Relaxed structures from a DFT study of Ti at the (21-31) twin boundary in hcp Ru

They can include metastable forms and reference structures, such as a clean host or a free molecule. Learned potentials proposed many of the starting structures, and made any amorphous part.

A slab (Ru167Ti, net moment 1.3 μB), relaxed in r2SCAN with the first 24 atoms held:
168
Lattice="8.6692 6.1701 0 -6.474 6.1701 0 0 0 36.56" pbc="T T F"
Ru -3.426 5.297 16.71
Ru 1.621 5.297 16.71
Ru 6.669 5.297 16.71
Ru -2.357 2.965 16.772
Ru 2.691 2.965 16.772
Ru 1.265 9.135 16.772
Ru 0.242 3.263 17.549
Ru -1.184 9.433 17.549
Ru 3.864 9.433 17.549
Ru -5.107 6.9 17.895
Ru -0.059 6.9 17.895
Ru 4.989 6.9 17.895
Ru -2.416 6.271 18.692
Ru 2.632 6.271 18.692
Ru 7.679 6.271 18.692
Ru -1.924 2.556 19.03
Ru 3.123 2.556 19.03
Ru 1.697 8.726 19.03
Ru -0.541 4.71 19.712
Ru 4.506 4.71 19.712
Ru 3.08 10.88 19.712
Ru 0.541 2.297 19.809
Ru -0.885 8.467 19.809
Ru 4.162 8.467 19.809
Ti -0.731 5.938 6.481
Ru -5.606 5.981 6.491
Ru 4.496 6.003 6.491
Ru 0.587 3.572 6.642
Ru 4.197 9.727 6.612
Ru -0.885 9.756 6.624
Ru -1.946 3.885 7.249
Ru 3.092 3.981 7.239
Ru 1.696 10.117 7.255
Ru -0.885 1.508 7.421
Ru -2.32 7.726 7.424
Ru 2.722 7.701 7.424
Ru 1.642 1.75 8.114
Ru 0.233 7.945 8.091
Ru 5.263 7.908 8.124
Ru -3.768 5.57 8.176
Ru 1.244 5.569 8.19
Ru 6.308 5.561 8.206
Ru 3.793 5.83 8.941
Ru 2.366 11.985 8.942
Ru -1.266 5.81 8.963
Ru -0.173 3.42 9.08
Ru -1.6 9.597 9.082
Ru 3.454 9.584 9.08
Ru -2.705 3.727 9.813
Ru 2.349 3.715 9.814
Ru 0.921 9.895 9.817
Ru -3.049 7.491 9.977
Ru 2.009 7.49 9.978
Ru 7.055 7.488 9.979
Ru 0.906 1.621 10.7
Ru -0.516 7.782 10.685
Ru 4.527 7.784 10.707
Ru -4.493 5.388 10.826
Ru 0.557 5.384 10.825
Ru 5.605 5.384 10.829
Ru -1.97 5.673 11.564
Ru 3.083 5.67 11.557
Ru 1.653 11.838 11.555
Ru -0.892 3.262 11.707
Ru 4.16 3.259 11.706
Ru 2.733 9.431 11.706
Ru -3.422 3.568 12.403
Ru 1.628 3.57 12.401
Ru 0.203 9.74 12.405
Ru -3.765 7.32 12.571
Ru 1.281 7.316 12.568
Ru 6.332 7.316 12.573
Ru 0.184 1.431 13.315
Ru -1.241 7.601 13.316
Ru 3.804 7.598 13.316
Ru -5.232 5.207 13.441
Ru -0.183 5.207 13.447
Ru 4.862 5.206 13.446
Ru -2.699 5.506 14.16
Ru 2.347 5.505 14.167
Ru 7.395 5.504 14.166
Ru -1.617 3.086 14.281
Ru 3.431 3.086 14.281
Ru 2.005 9.255 14.282
Ru 0.881 3.383 14.971
Ru -0.545 9.553 14.972
Ru 4.504 9.553 14.97
Ru -4.456 7.173 15.222
Ru 0.592 7.174 15.223
Ru 5.64 7.173 15.223
Ru -0.497 1.285 15.956
Ru -0.885 5.069 16.045
Ru -1.922 7.456 15.952
Ru 3.126 7.456 15.956
Ru 2.738 11.239 16.048
Ru 4.163 5.07 16.05
Ru -3.024 4.407 20.519
Ru 2.023 4.407 20.519
Ru 0.597 10.577 20.518
Ru -4.125 6.786 20.627
Ru 0.923 6.786 20.627
Ru 5.971 6.786 20.627
Ru -0.169 0.356 21.377
Ru -1.596 6.526 21.377
Ru 3.452 6.526 21.378
Ru -1.253 2.749 21.593
Ru 3.794 2.749 21.593
Ru 2.368 8.92 21.593
Ru 1.266 2.454 22.278
Ru -0.16 8.624 22.278
Ru 4.887 8.624 22.278
Ru -4.869 4.863 22.37
Ru 0.178 4.863 22.37
Ru 5.226 4.863 22.37
Ru -2.346 4.566 23.111
Ru 2.702 4.566 23.111
Ru 1.276 10.736 23.112
Ru -3.412 6.968 23.261
Ru 1.636 6.968 23.261
Ru 6.684 6.968 23.261
Ru 0.538 0.504 23.981
Ru -0.888 6.674 23.981
Ru 4.16 6.674 23.982
Ru -0.538 2.925 24.153
Ru -1.965 9.096 24.152
Ru 3.083 9.096 24.153
Ru 1.99 2.623 24.86
Ru 0.563 8.793 24.86
Ru 5.611 8.793 24.86
Ru -4.138 5.031 24.991
Ru 0.91 5.031 24.991
Ru 5.958 5.031 24.991
Ru -1.613 4.742 25.731
Ru 3.434 4.742 25.731
Ru 2.008 10.912 25.731
Ru -2.683 7.146 25.862
Ru 2.365 7.146 25.863
Ru 7.413 7.145 25.861
Ru -5.206 6.844 26.583
Ru -0.158 6.845 26.581
Ru 4.889 6.846 26.582
Ru 0.179 3.086 26.747
Ru -1.249 9.256 26.747
Ru 3.8 9.256 26.747
Ru -2.333 2.77 27.479
Ru 2.714 2.773 27.479
Ru 1.287 8.943 27.479
Ru -3.43 5.178 27.616
Ru 1.617 5.179 27.616
Ru 6.665 5.18 27.615
Ru -0.522 1.111 28.449
Ru -0.903 4.924 28.358
Ru 4.143 4.926 28.36
Ru -1.949 7.283 28.445
Ru 3.101 7.285 28.448
Ru 2.72 11.092 28.361
Ru -4.49 7.056 29.139
Ru 0.555 7.056 29.136
Ru 5.611 7.058 29.143
Ru 0.952 3.303 29.303
Ru -0.475 9.472 29.302
Ru 4.574 9.469 29.301
Ru -1.59 2.938 29.938
Ru 3.455 2.931 29.943
Ru 2.019 9.097 29.943
Ru -2.724 5.345 30.065
Ru 2.32 5.348 30.066
Ru 7.369 5.344 30.064

A slab (Ru167Ti, net moment 1.1 μB), relaxed in r2SCAN with the first 24 atoms held:
168
Lattice="8.6692 6.1701 0 -6.474 6.1701 0 0 0 36.56" pbc="T T F"
Ru -3.426 5.297 16.71
Ru 1.621 5.297 16.71
Ru 6.669 5.297 16.71
Ru -2.357 2.965 16.772
Ru 2.691 2.965 16.772
Ru 1.265 9.135 16.772
Ru 0.242 3.263 17.549
Ru -1.184 9.433 17.549
Ru 3.864 9.433 17.549
Ru -5.107 6.9 17.895
Ru -0.059 6.9 17.895
Ru 4.989 6.9 17.895
Ru -2.416 6.271 18.692
Ru 2.632 6.271 18.692
Ru 7.679 6.271 18.692
Ru -1.924 2.556 19.03
Ru 3.123 2.556 19.03
Ru 1.697 8.726 19.03
Ru -0.541 4.71 19.712
Ru 4.506 4.71 19.712
Ru 3.08 10.88 19.712
Ru 0.541 2.297 19.809
Ru -0.885 8.467 19.809
Ru 4.162 8.467 19.809
Ru -5.608 5.984 6.497
Ru -0.558 5.985 6.495
Ru 4.486 5.988 6.495
Ru 0.581 3.579 6.623
Ru -0.849 9.741 6.618
Ru 4.19 9.738 6.617
Ru -1.927 3.941 7.257
Ru 3.121 3.945 7.255
Ru 1.693 10.115 7.256
Ru -0.892 1.53 7.419
Ru -2.325 7.699 7.423
Ru 2.72 7.699 7.425
Ru 1.644 1.749 8.11
Ru 0.217 7.921 8.115
Ru 5.267 7.924 8.111
Ru -3.783 5.563 8.197
Ru 1.264 5.564 8.199
Ru 6.31 5.567 8.197
Ru -1.263 5.818 8.943
Ru 3.785 5.819 8.944
Ru 2.359 11.99 8.944
Ru -0.165 3.41 9.082
Ru -1.592 9.583 9.082
Ru 3.455 9.583 9.081
Ru -2.701 3.725 9.814
Ru 2.347 3.725 9.815
Ru 0.919 9.895 9.814
Ru -3.04 7.486 9.977
Ru 2.008 7.487 9.979
Ru 7.055 7.487 9.978
Ru 0.909 1.616 10.703
Ru -0.518 7.786 10.702
Ru 4.531 7.787 10.702
Ru -4.492 5.385 10.828
Ru 0.556 5.386 10.828
Ru 5.604 5.386 10.828
Ru -1.967 5.671 11.559
Ru 3.081 5.671 11.559
Ru 1.655 11.841 11.559
Ru -0.89 3.261 11.706
Ru 4.158 3.26 11.706
Ru 2.732 9.431 11.706
Ru -3.419 3.568 12.402
Ru 1.629 3.568 12.402
Ru 0.202 9.739 12.402
Ru -3.765 7.316 12.572
Ru 1.282 7.316 12.572
Ru 6.33 7.316 12.571
Ru 0.184 1.429 13.315
Ru -1.242 7.599 13.315
Ru 3.805 7.599 13.315
Ru -5.232 5.205 13.444
Ru -0.185 5.205 13.444
Ru 4.863 5.206 13.444
Ru -2.7 5.504 14.168
Ru 2.348 5.505 14.168
Ru 7.395 5.505 14.168
Ru -1.617 3.084 14.281
Ru 3.431 3.084 14.281
Ru 2.004 9.254 14.281
Ru 0.881 3.382 14.972
Ru -0.545 9.553 14.972
Ru 4.503 9.553 14.972
Ru -4.456 7.173 15.223
Ru 0.592 7.173 15.223
Ru 5.639 7.173 15.223
Ru -0.496 1.285 15.957
Ru -0.885 5.069 16.049
Ru 4.163 5.07 16.049
Ru -1.923 7.455 15.956
Ru 3.125 7.455 15.956
Ru 2.737 11.24 16.049
Ru -3.025 4.407 20.518
Ru 2.023 4.406 20.519
Ru 0.597 10.577 20.518
Ru -4.125 6.787 20.63
Ru 0.923 6.785 20.627
Ru 5.971 6.786 20.627
Ru -0.168 0.356 21.379
Ru -1.596 6.525 21.378
Ru 3.452 6.526 21.377
Ru -1.252 2.75 21.594
Ru 3.795 2.747 21.595
Ru 2.369 8.919 21.593
Ru 1.268 2.454 22.285
Ru -0.16 8.624 22.277
Ru 4.889 8.624 22.277
Ru -4.869 4.861 22.369
Ru 0.178 4.862 22.371
Ru 5.225 4.863 22.369
Ru -2.345 4.567 23.111
Ru 2.701 4.567 23.109
Ru 1.274 10.735 23.11
Ru -3.41 6.968 23.263
Ru 1.635 6.969 23.262
Ru 6.684 6.966 23.26
Ru 0.538 0.503 23.981
Ru -0.888 6.672 23.985
Ru 4.16 6.675 23.978
Ru -0.539 2.925 24.156
Ru -1.963 9.093 24.151
Ru 3.082 9.094 24.15
Ru 1.989 2.62 24.861
Ru 0.563 8.795 24.861
Ru 5.609 8.79 24.864
Ru -4.135 5.031 24.995
Ru 0.91 5.028 24.989
Ru 5.954 5.031 24.99
Ru -1.61 4.745 25.735
Ru 3.435 4.738 25.732
Ru 2.006 10.909 25.723
Ru -2.684 7.145 25.869
Ru 2.363 7.145 25.865
Ru 7.415 7.146 25.86
Ru -5.208 6.846 26.59
Ru -0.156 6.848 26.58
Ru 4.888 6.851 26.576
Ru 0.173 3.079 26.744
Ru 3.799 9.253 26.742
Ru -1.246 9.258 26.756
Ru -2.339 2.771 27.483
Ru 2.711 2.792 27.461
Ru 1.305 8.94 27.465
Ru -3.433 5.179 27.611
Ru 1.625 5.176 27.607
Ru 6.657 5.181 27.611
Ru 2.717 11.092 28.347
Ru -0.531 1.111 28.446
Ru -0.901 4.927 28.367
Ru 4.126 4.914 28.354
Ru -1.961 7.314 28.483
Ru 3.101 7.276 28.452
Ru -4.519 7.012 29.148
Ru 0.545 7.07 29.145
Ru 5.606 7.052 29.145
Ru 0.976 3.32 29.314
Ru -0.433 9.464 29.289
Ru 4.575 9.472 29.306
Ru -1.602 2.929 29.947
Ru 2.066 9.105 29.947
Ti 3.545 2.976 29.97
Ru -2.735 5.34 30.062
Ru 2.233 5.292 30.073
Ru 7.373 5.347 30.063
